Relaxed crystal structures

LaCoRu2B2 (Cmmm), relaxed in r2SCAN:
{"group": "Cmmm", "cell": {"a": 5.589, "b": 9.167, "c": 3.011}, "sites": [["La", "2a", 0, 0, 0], ["Co", "2c", 0.5, 0, 0.5], ["Ru", "4f", 0.25, 0.25, 0.5], ["B", "4i", 0, 0.3398, 0]]}

LaCo4Ni (Cmmm), relaxed in r2SCAN:
{"group": "Cmmm", "cell": {"a": 4.878, "b": 9.235, "c": 3.912}, "sites": [["La", "2a", 0, 0, 0], ["Ni", "2c", 0.5, 0, 0.5], ["Co", "4f", 0.25, 0.25, 0.5], ["Co", "4i", 0, 0.3082, 0]]}

LaMnCo4 (Cmmm), relaxed in r2SCAN:
{"group": "Cmmm", "cell": {"a": 5.015, "b": 9.394, "c": 3.941}, "sites": [["La", "2a", 0, 0, 0], ["Mn", "2c", 0.5, 0, 0.5], ["Co", "4f", 0.25, 0.25, 0.5], ["Co", "4i", 0, 0.2993, 0]]}

LaMnCo4 (Cmmm), relaxed in PBE:
{"group": "Cmmm", "cell": {"a": 4.935, "b": 9.183, "c": 4.039}, "sites": [["La", "2a", 0, 0, 0], ["Mn", "2c", 0.5, 0, 0.5], ["Co", "4f", 0.25, 0.25, 0.5], ["Co", "4i", 0, 0.3031, 0]]}

YCo3Ni2 (Cmmm), relaxed in r2SCAN:
{"group": "Cmmm", "cell": {"a": 5.033, "b": 8.291, "c": 3.923}, "sites": [["Y", "2a", 0, 0, 0], ["Co", "2c", 0.5, 0, 0.5], ["Ni", "4f", 0.25, 0.25, 0.5], ["Co", "4i", 0, 0.3461, 0]]}

YMnCo4 (Cmmm), relaxed in r2SCAN:
{"group": "Cmmm", "cell": {"a": 4.93, "b": 9.074, "c": 3.922}, "sites": [["Y", "2a", 0, 0, 0], ["Mn", "2c", 0.5, 0, 0.5], ["Co", "4f", 0.25, 0.25, 0.5], ["Co", "4i", 0, 0.3042, 0]]}

CaMnCo4 (Cmmm), relaxed in r2SCAN:
{"group": "Cmmm", "cell": {"a": 4.925, "b": 9.201, "c": 3.955}, "sites": [["Ca", "2a", 0, 0, 0], ["Mn", "2c", 0.5, 0, 0.5], ["Co", "4f", 0.25, 0.25, 0.5], ["Co", "4i", 0, 0.3188, 0]]}

ScMnCo4 (Cmmm), relaxed in r2SCAN:
{"group": "Cmmm", "cell": {"a": 4.649, "b": 8.699, "c": 4.032}, "sites": [["Sc", "2a", 0, 0, 0], ["Mn", "2c", 0.5, 0, 0.5], ["Co", "4f", 0.25, 0.25, 0.5], ["Co", "4i", 0, 0.3268, 0]]}

LuMnCo4 (Cmmm), relaxed in r2SCAN:
{"group": "Cmmm", "cell": {"a": 4.76, "b": 8.853, "c": 4.006}, "sites": [["Lu", "2a", 0, 0, 0], ["Mn", "2c", 0.5, 0, 0.5], ["Co", "4f", 0.25, 0.25, 0.5], ["Co", "4i", 0, 0.325, 0]]}
